Relaxed crystal structures

PrBi7Ti6O24 (P1), relaxed in r2SCAN:
{"group": "P1", "cell": {"a": 5.445, "b": 5.411, "c": 16.845, "alpha": 89.96, "beta": 80.74, "gamma": 89.87}, "sites": [["Pr", "1a", -0.0197, -0.0012, 0.002], ["Bi", "1a", 0.078, 0.9834, 0.7081], ["Bi", "1a", 0.1607, 0.4858, 0.5545], ["Bi", "1a", 0.3183, 0.513, 0.2625], ["Bi", "1a", 0.4652, 0.4999, 0.9918], ["Bi", "1a", 0.5756, 0.53, 0.7087], ["Bi", "1a", 0.6622, 0.0265, 0.5548], ["Bi", "1a", 0.8185, -0.0006, 0.2623], ["Ti", "1a", 0.0625, 0.5037, 0.8721], ["Ti", "1a", 0.3062, 0.0103, 0.3858], ["Ti", "1a", 0.4362, 0.0136, 0.1244], ["Ti", "1a", 0.5723, 0.005, 0.8728], ["Ti", "1a", 0.8058, 0.5052, 0.3858], ["Ti", "1a", 0.9353, 0.5056, 0.1254], ["O", "1a", 0.1106, 0.726, 0.3714], ["O", "1a", 0.0447, 0.4442, 0.0095], ["O", "1a", 0.0748, 0.2446, 0.3496], ["O", "1a", 0.1334, 0.5669, 0.7669], ["O", "1a", 0.2489, 0.3025, 0.1409], ["O", "1a", 0.1897, 0.7976, 0.1069], ["O", "1a", 0.2578, 0.0593, 0.4895], ["O", "1a", 0.3663, 0.2967, 0.8815], ["O", "1a", 0.2956, 0.7813, 0.9073], ["O", "1a", 0.3952, 0.2666, 0.6297], ["O", "1a", 0.3956, 0.7665, 0.6294], ["O", "1a", 0.426, 0.9457, 0.2406], ["O", "1a", 0.5246, 0.0776, 0.0092], ["O", "1a", 0.6116, 0.7929, 0.372], ["O", "1a", 0.5735, 0.2744, 0.3501], ["O", "1a", 0.6288, 0.9455, 0.7675], ["O", "1a", 0.7542, 0.2153, 0.1368], ["O", "1a", 0.7004, 0.7325, 0.1053], ["O", "1a", 0.7604, 0.4563, 0.4896], ["O", "1a", 0.8642, 0.2216, 0.879], ["O", "1a", 0.7955, 0.7338, 0.906], ["O", "1a", 0.9207, 0.573, 0.241], ["O", "1a", 0.8955, 0.2463, 0.6295], ["O", "1a", 0.8952, 0.7477, 0.6295]]}

PrBi7Zr6O24 (P1), relaxed in r2SCAN:
{"group": "P1", "cell": {"a": 5.705, "b": 5.641, "c": 17.718, "alpha": 89.96, "beta": 80.95, "gamma": 89.94}, "sites": [["Pr", "1a", -0.0381, -0.0052, 0.0032], ["Bi", "1a", 0.0301, 0.9605, 0.7034], ["Bi", "1a", 0.1027, 0.4633, 0.5594], ["Bi", "1a", 0.3051, 0.5099, 0.2629], ["Bi", "1a", 0.4532, 0.5029, 0.9915], ["Bi", "1a", 0.5303, 0.555, 0.7035], ["Bi", "1a", 0.6026, 0.0523, 0.5593], ["Bi", "1a", 0.8045, -0.0006, 0.2616], ["Zr", "1a", 0.0625, 0.5041, 0.8747], ["Zr", "1a", 0.3099, 0.0121, 0.3832], ["Zr", "1a", 0.4404, 0.0109, 0.1243], ["Zr", "1a", 0.5714, 0.0048, 0.8757], ["Zr", "1a", 0.8093, 0.5036, 0.3832], ["Zr", "1a", 0.9423, 0.5059, 0.1253], ["O", "1a", 0.1254, 0.7065, 0.3715], ["O", "1a", 0.0509, 0.4139, 0.0095], ["O", "1a", 0.0742, 0.24, 0.3387], ["O", "1a", 0.134, 0.5962, 0.7675], ["O", "1a", 0.25, 0.3168, 0.1481], ["O", "1a", 0.1758, 0.8034, 0.0983], ["O", "1a", 0.2705, 0.0927, 0.4895], ["O", "1a", 0.3853, 0.3225, 0.8828], ["O", "1a", 0.2749, 0.7879, 0.9183], ["O", "1a", 0.3708, 0.2923, 0.6273], ["O", "1a", 0.3701, 0.7921, 0.6325], ["O", "1a", 0.4325, 0.9271, 0.2423], ["O", "1a", 0.5339, 0.1011, 0.0085], ["O", "1a", 0.6276, 0.8121, 0.3709], ["O", "1a", 0.5726, 0.2784, 0.3388], ["O", "1a", 0.6325, 0.916, 0.768], ["O", "1a", 0.7572, 0.1982, 0.1404], ["O", "1a", 0.6927, 0.7319, 0.0974], ["O", "1a", 0.7694, 0.4224, 0.4895], ["O", "1a", 0.8818, 0.1948, 0.8804], ["O", "1a", 0.7754, 0.7216, 0.917], ["O", "1a", 0.9268, 0.593, 0.2431], ["O", "1a", 0.8711, 0.2228, 0.6272], ["O", "1a", 0.8703, 0.7234, 0.6325]]}

PrZr6Sb7O24 (P1), relaxed in r2SCAN:
{"group": "P1", "cell": {"a": 5.882, "b": 5.707, "c": 17.355, "alpha": 89.71, "beta": 80.26, "gamma": 89.68}, "sites": [["Pr", "1a", 0.0096, 0.0045, 0.0033], ["Sb", "1a", -0.0178, 0.9928, 0.6981], ["Sb", "1a", 0.0486, 0.4949, 0.5639], ["Sb", "1a", 0.2656, 0.4735, 0.2531], ["Sb", "1a", 0.4478, 0.4574, 0.9821], ["Sb", "1a", 0.4738, 0.517, 0.6993], ["Sb", "1a", 0.5486, 0.0192, 0.5625], ["Sb", "1a", 0.774, 0.0041, 0.2762], ["Zr", "1a", 0.0623, 0.5148, 0.8743], ["Zr", "1a", 0.3062, 0.0009, 0.3847], ["Zr", "1a", 0.4528, 0.0004, 0.1244], ["Zr", "1a", 0.5831, -0.0004, 0.8765], ["Zr", "1a", 0.8202, 0.5133, 0.3858], ["Zr", "1a", 0.9363, 0.5129, 0.1249], ["O", "1a", 0.0955, 0.7461, 0.3688], ["O", "1a", 0.0945, 0.4384, 0.0087], ["O", "1a", 0.1144, 0.2729, 0.3453], ["O", "1a", 0.1482, 0.5284, 0.7602], ["O", "1a", 0.2287, 0.2935, 0.1565], ["O", "1a", 0.1895, 0.7904, 0.1099], ["O", "1a", 0.2918, 0.0289, 0.4966], ["O", "1a", 0.3726, 0.3109, 0.8826], ["O", "1a", 0.3011, 0.7776, 0.9074], ["O", "1a", 0.3818, 0.2661, 0.6306], ["O", "1a", 0.3837, 0.7657, 0.6287], ["O", "1a", 0.4601, 0.9999, 0.247], ["O", "1a", 0.4428, 0.1014, 0.0089], ["O", "1a", 0.6127, 0.7858, 0.3629], ["O", "1a", 0.6212, 0.2401, 0.3557], ["O", "1a", 0.6641, 0.9808, 0.7629], ["O", "1a", 0.7504, 0.2277, 0.114], ["O", "1a", 0.7209, 0.7616, 0.0977], ["O", "1a", 0.793, 0.4822, 0.498], ["O", "1a", 0.8379, 0.2449, 0.9025], ["O", "1a", 0.8223, 0.7706, 0.9104], ["O", "1a", 0.9317, 0.5506, 0.2474], ["O", "1a", 0.8815, 0.2463, 0.6311], ["O", "1a", 0.8829, 0.7484, 0.6292]]}

PrTi6Sb7O24 (P1), relaxed in r2SCAN:
{"group": "P1", "cell": {"a": 5.616, "b": 5.477, "c": 16.599, "alpha": 89.32, "beta": 80.22, "gamma": 87.23}, "sites": [["Pr", "1a", -0.0116, 0.0068, 0.0033], ["Sb", "1a", 0.0015, 0.9853, 0.7019], ["Sb", "1a", 0.0753, 0.4871, 0.5546], ["Sb", "1a", 0.3044, 0.4426, 0.2498], ["Sb", "1a", 0.4483, 0.4738, 0.9837], ["Sb", "1a", 0.498, 0.5064, 0.7025], ["Sb", "1a", 0.5732, 0.0087, 0.5533], ["Sb", "1a", 0.7853, 0.003, 0.2746], ["Ti", "1a", 0.0534, 0.501, 0.873], ["Ti", "1a", 0.2919, -0.0125, 0.3831], ["Ti", "1a", 0.4448, -0.0047, 0.1213], ["Ti", "1a", 0.5762, -0.0072, 0.8747], ["Ti", "1a", 0.8186, 0.5085, 0.3822], ["Ti", "1a", 0.9353, 0.5056, 0.1285], ["O", "1a", 0.0704, 0.7762, 0.3716], ["O", "1a", 0.0764, 0.465, 0.0095], ["O", "1a", 0.1212, 0.2841, 0.3541], ["O", "1a", 0.1447, 0.5315, 0.7643], ["O", "1a", 0.2497, 0.3031, 0.1411], ["O", "1a", 0.2046, 0.8055, 0.1116], ["O", "1a", 0.2828, 0.019, 0.491], ["O", "1a", 0.3573, 0.291, 0.8869], ["O", "1a", 0.3232, 0.7759, 0.9048], ["O", "1a", 0.3885, 0.2666, 0.6272], ["O", "1a", 0.391, 0.7659, 0.6281], ["O", "1a", 0.441, 1.0439, 0.2464], ["O", "1a", 0.513, 0.0807, 0.0089], ["O", "1a", 0.597, 0.7748, 0.3591], ["O", "1a", 0.6317, 0.25, 0.3604], ["O", "1a", 0.6489, 0.9808, 0.7661], ["O", "1a", 0.7598, 0.2488, 0.1251], ["O", "1a", 0.7207, 0.768, 0.1128], ["O", "1a", 0.7845, 0.4927, 0.4903], ["O", "1a", 0.8463, 0.2549, 0.889], ["O", "1a", 0.8273, 0.7683, 0.9029], ["O", "1a", 0.9432, 0.5387, 0.2447], ["O", "1a", 0.89, 0.2402, 0.626], ["O", "1a", 0.8906, 0.7403, 0.6297]]}

PrTi6As7O24 (P1), relaxed in r2SCAN:
{"group": "P1", "cell": {"a": 5.66, "b": 5.376, "c": 16.189, "alpha": 89.42, "beta": 80.07, "gamma": 88.49}, "sites": [["Pr", "1a", 0.0137, -0.0047, 0.0004], ["As", "1a", -0.0485, 0.986, 0.691], ["As", "1a", 0.0139, 0.4877, 0.5639], ["As", "1a", 0.2498, 0.4519, 0.2515], ["As", "1a", 0.4391, 0.4299, 0.9786], ["As", "1a", 0.4445, 0.5072, 0.6916], ["As", "1a", 0.5115, 0.01, 0.5611], ["As", "1a", 0.7472, 0.0093, 0.2854], ["Ti", "1a", 0.0603, 0.5037, 0.8679], ["Ti", "1a", 0.2907, -0.015, 0.3844], ["Ti", "1a", 0.4526, -0.016, 0.1282], ["Ti", "1a", 0.5829, -0.0207, 0.8702], ["Ti", "1a", 0.8214, 0.5117, 0.3848], ["Ti", "1a", 0.9332, 0.503, 0.128], ["O", "1a", 0.0848, 0.7494, 0.3803], ["O", "1a", 0.1047, 0.4549, 0.0095], ["O", "1a", 0.1161, 0.2661, 0.3455], ["O", "1a", 0.1441, 0.5167, 0.7554], ["O", "1a", 0.2323, 0.2796, 0.1584], ["O", "1a", 0.2154, 0.7894, 0.1174], ["O", "1a", 0.2795, 0.0296, 0.4953], ["O", "1a", 0.3758, 0.3028, 0.8821], ["O", "1a", 0.3161, 0.7887, 0.8933], ["O", "1a", 0.3653, 0.2509, 0.6303], ["O", "1a", 0.3689, 0.7505, 0.6213], ["O", "1a", 0.4634, 0.9901, 0.2503], ["O", "1a", 0.4689, 0.0983, 0.0099], ["O", "1a", 0.6116, 0.7857, 0.3685], ["O", "1a", 0.6243, 0.2512, 0.3575], ["O", "1a", 0.6577, 0.9799, 0.7579], ["O", "1a", 0.7569, 0.2429, 0.1217], ["O", "1a", 0.7302, 0.7588, 0.1034], ["O", "1a", 0.7849, 0.4735, 0.4956], ["O", "1a", 0.8608, 0.2458, 0.8905], ["O", "1a", 0.826, 0.7601, 0.9006], ["O", "1a", 0.9406, 0.5494, 0.248], ["O", "1a", 0.8643, 0.2467, 0.6302], ["O", "1a", 0.8662, 0.7467, 0.6238]]}

CaBi7Ti6O23(OH) (P1), no spin, relaxed in r2SCAN:
{"group": "P1", "cell": {"a": 5.507, "b": 5.464, "c": 16.493, "alpha": 89.73, "beta": 80.8, "gamma": 89.76}, "sites": [["Ca", "1a", -0.03, 0.0039, 0.0026], ["Bi", "1a", 0.071, 0.9719, 0.7088], ["Bi", "1a", 0.1373, 0.4765, 0.554], ["Bi", "1a", 0.3195, 0.5095, 0.2596], ["Bi", "1a", 0.4521, 0.5347, 0.9963], ["Bi", "1a", 0.5539, 0.5329, 0.7131], ["Bi", "1a", 0.6504, 0.0257, 0.552], ["Bi", "1a", 0.8205, 0.0038, 0.2594], ["Ti", "1a", 0.0428, 0.5037, 0.8785], ["Ti", "1a", 0.3093, 0.0048, 0.3825], ["Ti", "1a", 0.4352, 0.0165, 0.1241], ["Ti", "1a", 0.5546, 0.032, 0.8908], ["Ti", "1a", 0.8098, 0.507, 0.3819], ["Ti", "1a", 0.9301, 0.5058, 0.1221], ["O", "1a", 0.1152, 0.7244, 0.373], ["O", "1a", 0.0428, 0.435, 0.0072], ["O", "1a", 0.0844, 0.2434, 0.3465], ["O", "1a", 0.1423, 0.5752, 0.7696], ["O", "1a", 0.2388, 0.2933, 0.1416], ["O", "1a", 0.2028, 0.7919, 0.1016], ["O", "1a", 0.2679, 0.0633, 0.4885], ["O", "1a", 0.3734, 0.3071, 0.8782], ["O", "1a", 0.2912, 0.797, 0.9145], ["O", "1a", 0.3952, 0.2561, 0.6351], ["O", "1a", 0.3922, 0.7679, 0.63], ["O", "1a", 0.4261, 0.9463, 0.2414], ["O", "1a", 0.5383, 0.0816, 0.007], ["O", "1a", 0.6158, 0.7906, 0.373], ["O", "1a", 0.5843, 0.2727, 0.3479], ["O", "1a", 0.6142, 0.9466, 0.7683], ["O", "1a", 0.7397, 0.2273, 0.1399], ["O", "1a", 0.7036, 0.7386, 0.1059], ["O", "1a", 0.776, 0.4483, 0.4886], ["O", "1a", 0.8671, 0.2212, 0.8757], ["O", "1a", 0.7876, 0.7319, 0.9054], ["O", "1a", 0.9282, 0.5755, 0.241], ["O", "1a", 0.8905, 0.2346, 0.6301], ["O", "1a", 0.8881, 0.742, 0.6295], ["H", "1a", 0.5488, 0.0548, 0.7307]]}

CaBi7Zr6O23(OH) (P1), no spin, relaxed in r2SCAN:
{"group": "P1", "cell": {"a": 5.737, "b": 5.685, "c": 17.348, "alpha": 89.64, "beta": 80.88, "gamma": 89.96}, "sites": [["Ca", "1a", -0.0398, -0.0012, 0.0028], ["Bi", "1a", 0.0521, 0.9464, 0.7004], ["Bi", "1a", 0.0935, 0.454, 0.5576], ["Bi", "1a", 0.3059, 0.5064, 0.2602], ["Bi", "1a", 0.444, 0.5299, 0.994], ["Bi", "1a", 0.5231, 0.5417, 0.7054], ["Bi", "1a", 0.6093, 0.0499, 0.5538], ["Bi", "1a", 0.8042, 0.0125, 0.2593], ["Zr", "1a", 0.0533, 0.5042, 0.8797], ["Zr", "1a", 0.3113, 0.006, 0.3814], ["Zr", "1a", 0.4377, 0.0151, 0.124], ["Zr", "1a", 0.5647, 0.0266, 0.888], ["Zr", "1a", 0.8122, 0.5099, 0.3808], ["Zr", "1a", 0.9368, 0.5123, 0.1237], ["O", "1a", 0.1246, 0.705, 0.3773], ["O", "1a", 0.0469, 0.4107, 0.009], ["O", "1a", 0.0802, 0.2417, 0.3388], ["O", "1a", 0.1427, 0.591, 0.7674], ["O", "1a", 0.2371, 0.3129, 0.1505], ["O", "1a", 0.1787, 0.8026, 0.0977], ["O", "1a", 0.2812, 0.0978, 0.4909], ["O", "1a", 0.3881, 0.3363, 0.8818], ["O", "1a", 0.273, 0.7957, 0.9223], ["O", "1a", 0.3819, 0.2697, 0.634], ["O", "1a", 0.3754, 0.7844, 0.6312], ["O", "1a", 0.4281, 0.9303, 0.2459], ["O", "1a", 0.5426, 0.1068, 0.008], ["O", "1a", 0.6257, 0.8105, 0.3758], ["O", "1a", 0.5812, 0.2754, 0.3388], ["O", "1a", 0.5958, 0.9454, 0.7666], ["O", "1a", 0.735, 0.2186, 0.1494], ["O", "1a", 0.6888, 0.7418, 0.1013], ["O", "1a", 0.7787, 0.4139, 0.4915], ["O", "1a", 0.8842, 0.197, 0.8771], ["O", "1a", 0.7677, 0.7246, 0.9144], ["O", "1a", 0.9308, 0.593, 0.2461], ["O", "1a", 0.8768, 0.2113, 0.6285], ["O", "1a", 0.8703, 0.7176, 0.633], ["H", "1a", 0.5467, 0.0491, 0.7279]]}

PrBi7Sn6O24 (P1), relaxed in r2SCAN:
{"group": "P1", "cell": {"a": 5.587, "b": 5.547, "c": 17.696, "alpha": 90, "beta": 81.01, "gamma": 90.01}, "sites": [["Pr", "1a", -0.0323, -0.0032, 0.0034], ["Bi", "1a", 0.0394, 0.9731, 0.7048], ["Bi", "1a", 0.1155, 0.476, 0.5594], ["Bi", "1a", 0.318, 0.5135, 0.2615], ["Bi", "1a", 0.4598, 0.4997, 0.9922], ["Bi", "1a", 0.5401, 0.5469, 0.7047], ["Bi", "1a", 0.6153, 0.0434, 0.5593], ["Bi", "1a", 0.8184, -0.0015, 0.26], ["Sn", "1a", 0.0653, 0.508, 0.8734], ["Sn", "1a", 0.3127, 0.0164, 0.3853], ["Sn", "1a", 0.4469, 0.0101, 0.125], ["Sn", "1a", 0.5722, 0.0023, 0.8754], ["Sn", "1a", 0.8119, 0.5029, 0.3848], ["Sn", "1a", 0.9485, 0.5084, 0.1257], ["O", "1a", 0.1248, 0.7139, 0.3662], ["O", "1a", 0.0439, 0.4281, 0.0099], ["O", "1a", 0.0741, 0.2421, 0.3404], ["O", "1a", 0.1298, 0.5872, 0.7647], ["O", "1a", 0.2452, 0.3134, 0.1475], ["O", "1a", 0.1708, 0.8049, 0.1027], ["O", "1a", 0.2625, 0.0813, 0.4935], ["O", "1a", 0.3796, 0.3179, 0.8851], ["O", "1a", 0.2764, 0.7838, 0.9158], ["O", "1a", 0.3727, 0.283, 0.6282], ["O", "1a", 0.3718, 0.7824, 0.6324], ["O", "1a", 0.4306, 0.9356, 0.2412], ["O", "1a", 0.5214, 0.0879, 0.008], ["O", "1a", 0.6264, 0.8081, 0.3663], ["O", "1a", 0.5721, 0.2784, 0.3404], ["O", "1a", 0.6284, 0.9291, 0.766], ["O", "1a", 0.7544, 0.2001, 0.1394], ["O", "1a", 0.6881, 0.7302, 0.0981], ["O", "1a", 0.7628, 0.4376, 0.4931], ["O", "1a", 0.8781, 0.1979, 0.8846], ["O", "1a", 0.7754, 0.7234, 0.9157], ["O", "1a", 0.9221, 0.5842, 0.2426], ["O", "1a", 0.8726, 0.2365, 0.6283], ["O", "1a", 0.8716, 0.7376, 0.6324]]}
